Relaxed structures from a DFT study of W at the coincidence interface of Mo(110) with bcc Ta(110)

They can include metastable forms and reference structures, such as a clean host or a free molecule. Learned potentials proposed many of the starting structures, and made any amorphous part.

A periodic cell (Mo54Ta32W), relaxed in r2SCAN with the first 17 atoms held:
87
Lattice="8.1857 0 0 -2.7286 7.7175 0 -0.6268 1.2572 22.9193" pbc="T T T"
Ta 3.364 1.287 19.558
Ta 6.138 2.074 19.581
Ta 0.764 3.126 19.567
Ta 3.575 4.18 19.581
Ta -1.836 4.964 19.558
Ta 0.819 6.128 19.581
Ta 3.491 6.987 19.611
Ta -2.021 7.843 19.581
Mo 5.173 5.881 21.932
Mo 1.683 8.348 21.932
Mo 3.439 3.192 22.01
Mo 6.141 3.328 22.01
Mo -0.281 5.822 22.01
Mo 2.494 5.797 21.977
Mo -1.053 8.415 22.01
Mo 4.36 8.436 21.977
Mo 0.693 3.268 22.154
Mo 0.417 0.719 1.31
Mo 3.183 0.692 1.299
Mo 5.889 0.717 1.309
Mo -0.531 3.321 1.301
Mo 2.237 3.29 1.309
Mo 4.954 3.299 1.318
Mo -1.41 5.874 1.312
Mo 1.335 5.852 1.31
Mo 4.058 5.864 1.288
Mo 1.329 2.005 3.519
Mo 4.057 2.008 3.521
Mo 6.785 2.003 3.522
Mo 0.42 4.581 3.519
Mo 3.146 4.579 3.527
Mo 5.869 4.581 3.524
Mo -0.493 7.149 3.516
Mo 2.242 7.149 3.522
Mo 4.966 7.151 3.528
Mo 0.417 0.719 5.755
Mo 3.148 0.72 5.759
Mo 5.875 0.719 5.755
Mo -0.494 3.293 5.754
Mo 2.236 3.294 5.758
Mo 4.965 3.291 5.754
Mo -1.398 5.866 5.76
Mo 1.331 5.866 5.753
Mo 4.058 5.866 5.755
Mo 1.328 2.006 7.98
Mo 4.055 2.001 7.979
Mo 6.785 2.007 7.985
W 0.417 4.582 7.98
Mo 3.148 4.577 7.985
Mo 5.876 4.583 7.985
Mo 2.238 7.149 7.981
Mo -0.488 7.155 7.967
Mo 4.969 7.152 7.982
Mo 0.437 0.699 10.191
Mo 3.148 0.722 10.19
Mo 5.882 0.715 10.195
Mo -0.482 3.283 10.191
Mo 2.228 3.296 10.194
Mo 4.97 3.3 10.208
Mo -1.401 5.859 10.185
Mo 1.304 5.876 10.195
Mo 4.044 5.871 10.189
Mo 5.801 4.476 12.444
Ta 6.897 1.944 12.483
Ta 1.417 1.995 12.54
Ta 4.12 2.095 12.473
Ta 0.29 4.56 12.511
Ta 3.051 4.664 12.487
Ta 4.998 7.027 12.495
Ta 2.2 7.233 12.536
Ta -0.498 7.134 12.577
Ta -1.85 5.192 14.937
Ta 3.402 1.088 14.98
Ta 6.066 2.185 15.038
Ta 0.712 3.162 15.034
Ta 3.586 3.97 15.041
Ta 0.913 5.981 14.972
Ta 3.558 6.935 15.018
Ta -2.055 8.054 14.971
Ta 7.551 1.195 17.289
Ta 2.092 2.157 17.295
Ta 4.859 3.116 17.27
Ta -0.578 4.092 17.27
Ta 2.165 5.054 17.295
Ta 4.89 6.022 17.27
Ta -0.596 6.98 17.277
Ta 2.113 7.928 17.282

A periodic cell (Mo54Ta32W), relaxed in r2SCAN with the first 17 atoms held:
87
Lattice="8.1857 0 0 -2.7286 7.7175 0 -0.6268 1.2572 22.9193" pbc="T T T"
Ta 3.364 1.287 19.558
Ta 6.138 2.074 19.581
Ta 0.764 3.126 19.567
Ta 3.575 4.18 19.581
Ta -1.836 4.964 19.558
Ta 0.819 6.128 19.581
Ta 3.491 6.987 19.611
Ta -2.021 7.843 19.581
Mo 5.173 5.881 21.932
Mo 1.683 8.348 21.932
Mo 3.439 3.192 22.01
Mo 6.141 3.328 22.01
Mo -0.281 5.822 22.01
Mo 2.494 5.797 21.977
Mo -1.053 8.415 22.01
Mo 4.36 8.436 21.977
Mo 0.693 3.268 22.154
Mo 0.418 0.72 1.31
Mo 3.184 0.692 1.298
Mo 5.89 0.718 1.309
Mo -0.531 3.322 1.301
Mo 2.237 3.29 1.309
Mo 4.955 3.299 1.318
Mo -1.41 5.875 1.312
Mo 1.336 5.853 1.31
Mo 4.058 5.865 1.287
Mo 1.33 2.006 3.519
Mo 4.059 2.01 3.519
Mo 6.787 2.004 3.522
Mo 0.421 4.582 3.521
Mo 3.147 4.58 3.527
Mo 5.869 4.581 3.523
Mo -0.492 7.15 3.514
Mo 2.242 7.149 3.523
Mo 4.966 7.152 3.528
Mo 0.419 0.721 5.757
Mo 3.151 0.721 5.758
Mo 5.877 0.721 5.755
Mo -0.492 3.294 5.755
Mo 2.238 3.296 5.756
Mo 4.967 3.293 5.754
Mo -1.399 5.867 5.756
Mo 1.33 5.867 5.756
Mo 4.057 5.867 5.754
Mo 1.329 2.01 7.979
Mo 4.054 2.002 7.979
Mo 6.785 2.008 7.984
Mo 0.419 4.582 7.98
Mo 3.149 4.578 7.985
Mo 5.88 4.586 7.986
W -0.487 7.156 7.967
Mo 2.242 7.152 7.979
Mo 4.969 7.153 7.981
Mo 0.439 0.702 10.189
Mo 3.15 0.724 10.191
Mo 5.884 0.717 10.195
Mo -0.479 3.285 10.189
Mo 2.231 3.299 10.196
Mo 4.973 3.303 10.207
Mo -1.402 5.86 10.188
Mo 1.303 5.878 10.191
Mo 4.043 5.873 10.189
Mo 5.804 4.48 12.44
Ta 1.418 1.997 12.541
Ta 6.899 1.95 12.482
Ta 4.122 2.099 12.474
Ta 0.295 4.563 12.509
Ta 3.056 4.668 12.485
Ta 4.999 7.033 12.496
Ta 2.202 7.236 12.538
Ta -0.496 7.136 12.579
Ta -1.851 5.189 14.937
Ta 3.402 1.087 14.98
Ta 6.065 2.179 15.038
Ta 0.708 3.161 15.035
Ta 3.583 3.968 15.041
Ta 0.911 5.981 14.973
Ta 3.558 6.932 15.019
Ta -2.054 8.052 14.972
Ta 7.55 1.194 17.289
Ta 2.091 2.156 17.295
Ta 4.859 3.115 17.27
Ta -0.579 4.092 17.27
Ta 2.164 5.053 17.295
Ta 4.889 6.02 17.27
Ta -0.596 6.979 17.277
Ta 2.113 7.927 17.282

A periodic cell (Mo54Ta32W), relaxed in r2SCAN with the first 17 atoms held:
87
Lattice="8.1857 0 0 -2.7286 7.7175 0 -0.6268 1.2572 22.9193" pbc="T T T"
Ta 3.364 1.287 19.558
Ta 6.138 2.074 19.581
Ta 0.764 3.126 19.567
Ta 3.575 4.18 19.581
Ta -1.836 4.964 19.558
Ta 0.819 6.128 19.581
Ta 3.491 6.987 19.611
Ta -2.021 7.843 19.581
Mo 5.173 5.881 21.932
Mo 1.683 8.348 21.932
Mo 3.439 3.192 22.01
Mo 6.141 3.328 22.01
Mo -0.281 5.822 22.01
Mo 2.494 5.797 21.977
Mo -1.053 8.415 22.01
Mo 4.36 8.436 21.977
Mo 0.693 3.268 22.154
Mo 0.418 0.719 1.31
Mo 3.183 0.692 1.298
Mo 5.889 0.718 1.309
Mo -0.531 3.321 1.301
Mo 2.237 3.29 1.309
Mo 4.954 3.299 1.318
Mo -1.41 5.875 1.313
Mo 1.336 5.852 1.31
Mo 4.058 5.865 1.287
Mo 1.33 2.005 3.519
Mo 4.058 2.009 3.52
Mo 6.786 2.004 3.522
Mo 0.42 4.58 3.52
Mo 3.146 4.579 3.527
Mo 5.868 4.582 3.524
Mo -0.493 7.149 3.516
Mo 2.242 7.149 3.521
Mo 4.966 7.151 3.528
Mo 0.418 0.721 5.755
Mo 3.15 0.718 5.762
Mo 5.876 0.721 5.754
Mo -0.493 3.294 5.755
Mo 2.237 3.292 5.756
Mo 4.966 3.294 5.754
Mo -1.4 5.867 5.758
Mo 1.33 5.864 5.753
Mo 4.056 5.867 5.757
Mo 1.327 2.008 7.98
Mo 4.054 2.004 7.978
Mo 6.784 2.005 7.985
Mo 0.418 4.583 7.981
Mo 3.147 4.577 7.985
Mo 5.879 4.583 7.986
Mo -0.489 7.155 7.967
W 2.239 7.151 7.98
Mo 4.971 7.152 7.981
Mo 0.438 0.702 10.191
Mo 3.15 0.72 10.189
Mo 5.883 0.717 10.197
Mo -0.481 3.285 10.188
Mo 2.23 3.295 10.195
Mo 4.971 3.303 10.208
Mo -1.403 5.861 10.187
Mo 1.302 5.873 10.195
Mo 4.042 5.873 10.188
Mo 5.801 4.478 12.442
Ta 6.898 1.947 12.483
Ta 1.417 1.996 12.54
Ta 4.119 2.096 12.475
Ta 0.29 4.561 12.509
Ta 3.052 4.666 12.487
Ta 4.998 7.028 12.495
Ta 2.201 7.234 12.539
Ta -0.497 7.135 12.578
Ta -1.85 5.191 14.937
Ta 3.403 1.087 14.98
Ta 6.065 2.182 15.038
Ta 0.711 3.162 15.034
Ta 3.587 3.97 15.042
Ta 0.913 5.981 14.973
Ta 3.558 6.934 15.019
Ta -2.054 8.053 14.971
Ta 7.551 1.195 17.289
Ta 2.092 2.157 17.295
Ta 4.859 3.116 17.27
Ta -0.578 4.092 17.269
Ta 2.165 5.054 17.295
Ta 4.89 6.021 17.27
Ta -0.596 6.98 17.277
Ta 2.113 7.928 17.282

A periodic cell (Mo54Ta32W), relaxed in r2SCAN with the first 17 atoms held:
87
Lattice="8.1857 0 0 -2.7286 7.7175 0 -0.6268 1.2572 22.9193" pbc="T T T"
Ta 3.364 1.287 19.558
Ta 6.138 2.074 19.581
Ta 0.764 3.126 19.567
Ta 3.575 4.18 19.581
Ta -1.836 4.964 19.558
Ta 0.819 6.128 19.581
Ta 3.491 6.987 19.611
Ta -2.021 7.843 19.581
Mo 5.173 5.881 21.932
Mo 1.683 8.348 21.932
Mo 3.439 3.192 22.01
Mo 6.141 3.328 22.01
Mo -0.281 5.822 22.01
Mo 2.494 5.797 21.977
Mo -1.053 8.415 22.01
Mo 4.36 8.436 21.977
Mo 0.693 3.268 22.154
Mo 0.417 0.719 1.31
Mo 3.183 0.691 1.299
Mo 5.889 0.717 1.309
Mo -0.532 3.321 1.302
Mo 2.237 3.289 1.308
Mo 4.955 3.298 1.318
Mo -1.41 5.874 1.312
Mo 1.335 5.852 1.31
Mo 4.057 5.864 1.287
Mo 1.33 2.005 3.519
Mo 4.058 2.007 3.521
Mo 6.786 2.003 3.522
Mo 0.42 4.581 3.521
Mo 3.146 4.578 3.526
Mo 5.869 4.58 3.524
Mo -0.493 7.149 3.516
Mo 2.242 7.148 3.523
Mo 4.966 7.15 3.526
Mo 0.418 0.721 5.754
Mo 3.149 0.718 5.759
Mo 5.876 0.718 5.757
Mo -0.493 3.295 5.755
Mo 2.237 3.293 5.756
Mo 4.966 3.29 5.754
Mo -1.4 5.867 5.76
Mo 1.329 5.863 5.754
Mo 4.056 5.864 5.753
Mo 1.327 2.005 7.981
Mo 4.052 2.002 7.979
Mo 6.785 2.006 7.984
Mo 0.418 4.58 7.981
Mo 3.147 4.578 7.986
Mo 5.878 4.581 7.985
Mo 2.237 7.15 7.98
Mo -0.486 7.153 7.967
W 4.969 7.151 7.981
Mo 0.438 0.702 10.193
Mo 3.149 0.72 10.19
Mo 5.883 0.713 10.193
Mo -0.481 3.285 10.189
Mo 2.229 3.295 10.195
Mo 4.971 3.299 10.208
Mo -1.405 5.861 10.185
Mo 1.302 5.873 10.193
Mo 4.042 5.868 10.191
Mo 5.801 4.475 12.444
Ta 6.897 1.944 12.483
Ta 1.417 1.994 12.54
Ta 4.12 2.095 12.473
Ta 0.29 4.56 12.508
Ta 3.05 4.664 12.487
Ta 4.998 7.026 12.498
Ta 2.2 7.233 12.536
Ta -0.498 7.133 12.578
Ta -1.85 5.192 14.937
Ta 3.402 1.087 14.98
Ta 6.065 2.185 15.038
Ta 0.712 3.162 15.034
Ta 3.587 3.972 15.042
Ta 0.913 5.982 14.972
Ta 3.557 6.936 15.018
Ta -2.055 8.054 14.972
Ta 7.55 1.196 17.289
Ta 2.092 2.157 17.295
Ta 4.859 3.116 17.27
Ta -0.578 4.093 17.27
Ta 2.165 5.055 17.295
Ta 4.89 6.022 17.27
Ta -0.596 6.981 17.277
Ta 2.113 7.928 17.282

A periodic cell (Mo54Ta32W), relaxed in r2SCAN with the first 17 atoms held:
87
Lattice="8.1857 0 0 -2.7286 7.7175 0 -0.6268 1.2572 22.9193" pbc="T T T"
Ta 3.364 1.287 19.558
Ta 6.138 2.074 19.581
Ta 0.764 3.126 19.567
Ta 3.575 4.18 19.581
Ta -1.836 4.964 19.558
Ta 0.819 6.128 19.581
Ta 3.491 6.987 19.611
Ta -2.021 7.843 19.581
Mo 5.173 5.881 21.932
Mo 1.683 8.348 21.932
Mo 3.439 3.192 22.01
Mo 6.141 3.328 22.01
Mo -0.281 5.822 22.01
Mo 2.494 5.797 21.977
Mo -1.053 8.415 22.01
Mo 4.36 8.436 21.977
Mo 0.693 3.268 22.154
Mo 0.417 0.719 1.31
Mo 3.183 0.692 1.298
Mo 5.889 0.718 1.309
Mo -0.531 3.321 1.301
Mo 2.237 3.29 1.308
Mo 4.955 3.298 1.318
Mo -1.41 5.874 1.313
Mo 1.335 5.852 1.31
Mo 4.058 5.864 1.287
Mo 1.33 2.005 3.518
Mo 4.058 2.008 3.521
Mo 6.786 2.003 3.523
Mo 0.421 4.581 3.521
Mo 3.147 4.58 3.526
Mo 5.869 4.581 3.524
Mo -0.492 7.149 3.516
Mo 2.242 7.149 3.523
Mo 4.965 7.15 3.527
Mo 0.417 0.719 5.755
Mo 3.148 0.719 5.761
Mo 5.874 0.718 5.755
Mo -0.492 3.293 5.757
Mo 2.239 3.294 5.755
Mo 4.968 3.292 5.754
Mo -1.398 5.865 5.758
Mo 1.331 5.866 5.754
Mo 4.057 5.866 5.755
W 1.328 2.007 7.979
Mo 4.056 2.002 7.978
Mo 6.784 2.006 7.984
Mo 0.417 4.583 7.98
Mo 3.146 4.576 7.986
Mo 5.877 4.584 7.986
Mo 2.24 7.15 7.98
Mo -0.487 7.153 7.967
Mo 4.971 7.153 7.982
Mo 0.436 0.699 10.193
Mo 3.147 0.722 10.189
Mo 5.881 0.714 10.195
Mo -0.479 3.283 10.188
Mo 2.231 3.297 10.197
Mo 4.973 3.301 10.208
Mo -1.402 5.859 10.187
Mo 1.303 5.876 10.193
Mo 4.044 5.871 10.188
Mo 5.803 4.476 12.442
Ta 6.898 1.945 12.484
Ta 1.417 1.995 12.543
Ta 4.12 2.095 12.474
Ta 0.291 4.56 12.509
Ta 3.053 4.666 12.486
Ta 4.998 7.027 12.496
Ta 2.201 7.233 12.536
Ta -0.497 7.135 12.578
Ta -1.851 5.191 14.937
Ta 3.402 1.087 14.98
Ta 6.065 2.184 15.038
Ta 0.71 3.162 15.035
Ta 3.585 3.97 15.041
Ta 0.912 5.982 14.972
Ta 3.557 6.935 15.019
Ta -2.055 8.053 14.972
Ta 7.55 1.195 17.289
Ta 2.092 2.157 17.296
Ta 4.859 3.116 17.27
Ta -0.578 4.093 17.27
Ta 2.165 5.054 17.295
Ta 4.89 6.021 17.269
Ta -0.596 6.98 17.277
Ta 2.113 7.928 17.282

A periodic cell (Mo54Ta32W), relaxed in r2SCAN with the first 17 atoms held:
87
Lattice="8.1857 0 0 -2.7286 7.7175 0 -0.6268 1.2572 22.9193" pbc="T T T"
Ta 3.364 1.287 19.558
Ta 6.138 2.074 19.581
Ta 0.764 3.126 19.567
Ta 3.575 4.18 19.581
Ta -1.836 4.964 19.558
Ta 0.819 6.128 19.581
Ta 3.491 6.987 19.611
Ta -2.021 7.843 19.581
Mo 5.173 5.881 21.932
Mo 1.683 8.348 21.932
Mo 3.439 3.192 22.01
Mo 6.141 3.328 22.01
Mo -0.281 5.822 22.01
Mo 2.494 5.797 21.977
Mo -1.053 8.415 22.01
Mo 4.36 8.436 21.977
Mo 0.693 3.268 22.154
Mo 0.417 0.719 1.31
Mo 3.183 0.691 1.298
Mo 5.889 0.717 1.309
Mo -0.531 3.321 1.301
Mo 2.237 3.29 1.309
Mo 4.955 3.298 1.318
Mo -1.41 5.874 1.312
Mo 1.336 5.852 1.31
Mo 4.057 5.864 1.288
Mo 1.329 2.005 3.519
Mo 4.058 2.008 3.519
Mo 6.786 2.003 3.522
Mo 0.42 4.58 3.521
Mo 3.147 4.579 3.527
Mo 5.869 4.582 3.523
Mo -0.493 7.148 3.515
Mo 2.242 7.148 3.523
Mo 4.965 7.151 3.528
Mo 0.416 0.72 5.755
Mo 3.148 0.717 5.758
Mo 5.874 0.719 5.757
Mo -0.492 3.294 5.755
Mo 2.238 3.292 5.758
Mo 4.967 3.293 5.753
Mo -1.399 5.867 5.758
Mo 1.33 5.863 5.754
Mo 4.057 5.867 5.755
Mo 1.327 2.007 7.98
W 4.054 2.002 7.978
Mo 6.786 2.006 7.984
Mo 0.416 4.582 7.981
Mo 3.146 4.578 7.985
Mo 5.877 4.582 7.986
Mo 2.239 7.15 7.98
Mo -0.487 7.155 7.968
Mo 4.971 7.151 7.982
Mo 0.436 0.701 10.191
Mo 3.147 0.719 10.192
Mo 5.88 0.716 10.194
Mo -0.479 3.285 10.189
Mo 2.231 3.294 10.194
Mo 4.972 3.302 10.209
Mo -1.402 5.86 10.186
Mo 1.304 5.873 10.193
Mo 4.044 5.873 10.189
Mo 5.803 4.479 12.443
Ta 6.898 1.946 12.483
Ta 1.417 1.996 12.541
Ta 4.121 2.097 12.476
Ta 0.292 4.561 12.508
Ta 3.053 4.665 12.486
Ta 4.998 7.029 12.495
Ta 2.201 7.234 12.537
Ta -0.498 7.135 12.577
Ta -1.85 5.191 14.938
Ta 3.402 1.088 14.98
Ta 6.066 2.184 15.039
Ta 0.711 3.162 15.034
Ta 3.586 3.971 15.042
Ta 0.913 5.981 14.972
Ta 3.558 6.935 15.018
Ta -2.055 8.054 14.971
Ta 7.55 1.195 17.289
Ta 2.092 2.157 17.295
Ta 4.859 3.116 17.271
Ta -0.578 4.093 17.27
Ta 2.165 5.054 17.295
Ta 4.89 6.022 17.27
Ta -0.596 6.98 17.277
Ta 2.113 7.928 17.282

A periodic cell (Mo54Ta32W), relaxed in r2SCAN with the first 17 atoms held:
87
Lattice="8.1857 0 0 -2.7286 7.7175 0 -0.6268 1.2572 22.9193" pbc="T T T"
Ta 3.364 1.287 19.558
Ta 6.138 2.074 19.581
Ta 0.764 3.126 19.567
Ta 3.575 4.18 19.581
Ta -1.836 4.964 19.558
Ta 0.819 6.128 19.581
Ta 3.491 6.987 19.611
Ta -2.021 7.843 19.581
Mo 5.173 5.881 21.932
Mo 1.683 8.348 21.932
Mo 3.439 3.192 22.01
Mo 6.141 3.328 22.01
Mo -0.281 5.822 22.01
Mo 2.494 5.797 21.977
Mo -1.053 8.415 22.01
Mo 4.36 8.436 21.977
Mo 0.693 3.268 22.154
Mo 0.411 0.711 1.309
Mo 3.177 0.683 1.298
Mo 5.883 0.709 1.308
Mo -0.538 3.313 1.301
Mo 2.231 3.281 1.309
Mo 4.949 3.29 1.318
Mo 1.329 5.844 1.31
Mo -1.417 5.866 1.311
Mo 4.051 5.856 1.287
Mo 1.319 1.991 3.518
Mo 4.048 1.994 3.519
Mo 6.776 1.989 3.521
Mo 0.41 4.567 3.52
Mo 3.136 4.565 3.526
Mo 5.858 4.567 3.523
Mo -0.503 7.135 3.515
Mo 2.231 7.135 3.522
Mo 4.956 7.137 3.527
Mo 0.403 0.701 5.755
Mo 3.134 0.699 5.759
Mo 5.861 0.699 5.754
Mo -0.507 3.275 5.755
Mo 2.223 3.274 5.755
Mo 4.952 3.273 5.752
Mo -1.413 5.848 5.757
Mo 1.316 5.845 5.753
Mo 4.043 5.847 5.754
Mo 1.311 1.983 7.978
Mo 4.036 1.978 7.976
Mo 6.768 1.983 7.982
Mo 0.399 4.559 7.979
Mo 3.129 4.554 7.983
Mo 5.861 4.56 7.981
Mo -0.505 7.131 7.966
Mo 2.221 7.128 7.978
Mo 4.953 7.128 7.98
Mo 0.417 0.675 10.188
Mo 3.127 0.692 10.187
Mo 5.862 0.685 10.191
Mo -0.501 3.259 10.186
Mo 2.207 3.268 10.191
Mo 4.95 3.271 10.2
Mo -1.423 5.832 10.187
Mo 1.284 5.849 10.191
Mo 4.025 5.844 10.186
W 5.779 4.444 12.43
Ta 6.878 1.912 12.477
Ta 1.397 1.966 12.537
Ta 4.1 2.07 12.47
Ta 0.275 4.532 12.515
Ta 3.025 4.637 12.48
Ta 4.975 7.004 12.502
Ta 2.177 7.206 12.533
Ta -0.522 7.102 12.579
Ta -1.845 5.202 14.942
Ta 3.402 1.089 14.984
Ta 6.073 2.218 15.028
Ta 0.744 3.163 15.039
Ta 3.613 3.99 15.031
Ta 0.916 5.979 14.973
Ta 3.544 6.97 15.024
Ta -2.061 8.058 14.972
Ta 7.551 1.203 17.289
Ta 2.098 2.16 17.295
Ta 4.863 3.123 17.266
Ta -0.569 4.097 17.272
Ta 2.172 5.057 17.295
Ta 4.89 6.032 17.272
Ta -0.593 6.983 17.278
Ta 2.114 7.936 17.282

A periodic cell (Mo54Ta32W), relaxed in r2SCAN with the first 17 atoms held:
87
Lattice="8.1857 0 0 -2.7286 7.7175 0 -0.6268 1.2572 22.9193" pbc="T T T"
Ta 3.364 1.287 19.558
Ta 6.138 2.074 19.581
Ta 0.764 3.126 19.567
Ta 3.575 4.18 19.581
Ta -1.836 4.964 19.558
Ta 0.819 6.128 19.581
Ta 3.491 6.987 19.611
Ta -2.021 7.843 19.581
Mo 5.173 5.881 21.932
Mo 1.683 8.348 21.932
Mo 3.439 3.192 22.01
Mo 6.141 3.328 22.01
Mo -0.281 5.822 22.01
Mo 2.494 5.797 21.977
Mo -1.053 8.415 22.01
Mo 4.36 8.436 21.977
Mo 0.693 3.268 22.154
Mo 0.418 0.72 1.31
Mo 3.184 0.692 1.298
Mo 5.89 0.718 1.309
Mo -0.531 3.322 1.301
Mo 2.238 3.291 1.308
Mo 4.955 3.299 1.318
Mo -1.41 5.875 1.312
Mo 1.336 5.853 1.31
Mo 4.058 5.865 1.287
Mo 1.33 2.007 3.519
Mo 4.059 2.009 3.52
Mo 6.787 2.005 3.522
Mo 0.421 4.582 3.521
Mo 3.147 4.581 3.527
Mo 5.87 4.582 3.523
Mo 2.243 7.15 3.523
Mo -0.491 7.15 3.516
Mo 4.967 7.152 3.528
Mo 0.419 0.722 5.756
Mo 3.15 0.721 5.759
Mo 5.876 0.721 5.755
Mo -0.491 3.296 5.755
Mo 2.239 3.295 5.756
Mo 4.967 3.293 5.753
Mo -1.397 5.869 5.757
Mo 1.332 5.867 5.754
Mo 4.058 5.868 5.755
Mo 1.331 2.01 7.979
Mo 4.056 2.004 7.978
Mo 6.787 2.007 7.983
Mo 0.418 4.585 7.983
Mo 3.148 4.579 7.984
Mo 5.879 4.584 7.981
Mo -0.485 7.157 7.965
Mo 2.242 7.154 7.979
Mo 4.973 7.154 7.984
Mo 0.439 0.707 10.19
Mo 3.15 0.722 10.191
Mo 5.883 0.72 10.195
Mo -0.477 3.287 10.187
Mo 2.234 3.298 10.195
Mo 4.975 3.305 10.206
W -1.401 5.862 10.189
Mo 1.309 5.878 10.192
Mo 4.046 5.875 10.187
Mo 5.806 4.482 12.441
Ta 1.422 2.003 12.544
Ta 6.903 1.951 12.483
Ta 4.124 2.101 12.475
Ta 0.294 4.568 12.505
Ta 3.056 4.672 12.487
Ta 5.005 7.033 12.492
Ta 2.207 7.241 12.54
Ta -0.491 7.143 12.579
Ta -1.85 5.192 14.937
Ta 3.402 1.088 14.981
Ta 6.063 2.181 15.036
Ta 0.706 3.163 15.034
Ta 3.583 3.968 15.04
Ta 0.914 5.982 14.972
Ta 3.56 6.931 15.019
Ta -2.055 8.055 14.972
Ta 7.549 1.195 17.289
Ta 2.091 2.156 17.296
Ta 4.858 3.115 17.269
Ta -0.579 4.092 17.27
Ta 2.165 5.053 17.295
Ta 4.89 6.021 17.27
Ta -0.596 6.98 17.277
Ta 2.113 7.927 17.282

A periodic cell (Mo54Ta32W), relaxed in r2SCAN with the first 17 atoms held:
87
Lattice="8.1857 0 0 -2.7286 7.7175 0 -0.6268 1.2572 22.9193" pbc="T T T"
Ta 3.364 1.287 19.558
Ta 6.138 2.074 19.581
Ta 0.764 3.126 19.567
Ta 3.575 4.18 19.581
Ta -1.836 4.964 19.558
Ta 0.819 6.128 19.581
Ta 3.491 6.987 19.611
Ta -2.021 7.843 19.581
Mo 5.173 5.881 21.932
Mo 1.683 8.348 21.932
Mo 3.439 3.192 22.01
Mo 6.141 3.328 22.01
Mo -0.281 5.822 22.01
Mo 2.494 5.797 21.977
Mo -1.053 8.415 22.01
Mo 4.36 8.436 21.977
Mo 0.693 3.268 22.154
Mo 0.417 0.719 1.31
Mo 3.183 0.692 1.298
Mo 5.889 0.717 1.309
Mo -0.531 3.321 1.301
Mo 2.237 3.29 1.309
Mo 4.955 3.298 1.318
Mo -1.41 5.874 1.312
Mo 1.336 5.852 1.31
Mo 4.057 5.864 1.287
Mo 1.329 2.005 3.519
Mo 4.058 2.008 3.52
Mo 6.786 2.003 3.522
Mo 0.42 4.58 3.521
Mo 3.146 4.579 3.527
Mo 5.869 4.581 3.523
Mo -0.493 7.148 3.515
Mo 2.242 7.148 3.523
Mo 4.965 7.151 3.528
Mo 0.417 0.72 5.756
Mo 3.148 0.718 5.758
Mo 5.875 0.718 5.755
Mo -0.493 3.293 5.755
Mo 2.237 3.293 5.756
Mo 4.966 3.292 5.753
Mo -1.399 5.866 5.757
Mo 1.33 5.864 5.754
Mo 4.057 5.865 5.755
Mo 1.328 2.005 7.982
Mo 4.055 2.003 7.974
Mo 6.785 2.006 7.983
Mo 0.416 4.58 7.979
Mo 3.147 4.577 7.984
Mo 5.878 4.582 7.985
Mo -0.488 7.153 7.964
Mo 2.238 7.151 7.981
Mo 4.969 7.15 7.98
Mo 0.434 0.7 10.189
W 3.148 0.72 10.19
Mo 5.881 0.714 10.194
Mo -0.483 3.283 10.188
Mo 2.23 3.294 10.194
Mo 4.97 3.298 10.208
Mo -1.402 5.861 10.187
Mo 1.303 5.871 10.191
Mo 4.043 5.868 10.188
Mo 5.801 4.475 12.442
Ta 6.9 1.944 12.485
Ta 1.419 1.99 12.535
Ta 4.121 2.097 12.48
Ta 0.29 4.556 12.509
Ta 3.05 4.667 12.489
Ta 4.994 7.025 12.497
Ta 2.195 7.234 12.532
Ta -0.501 7.129 12.578
Ta -1.85 5.192 14.937
Ta 3.401 1.086 14.982
Ta 6.066 2.186 15.039
Ta 0.713 3.16 15.033
Ta 3.587 3.972 15.043
Ta 0.914 5.98 14.972
Ta 3.555 6.937 15.018
Ta -2.057 8.054 14.971
Ta 7.55 1.196 17.289
Ta 2.092 2.157 17.296
Ta 4.86 3.116 17.271
Ta -0.578 4.093 17.269
Ta 2.165 5.055 17.296
Ta 4.89 6.022 17.269
Ta -0.596 6.98 17.276
Ta 2.113 7.928 17.282
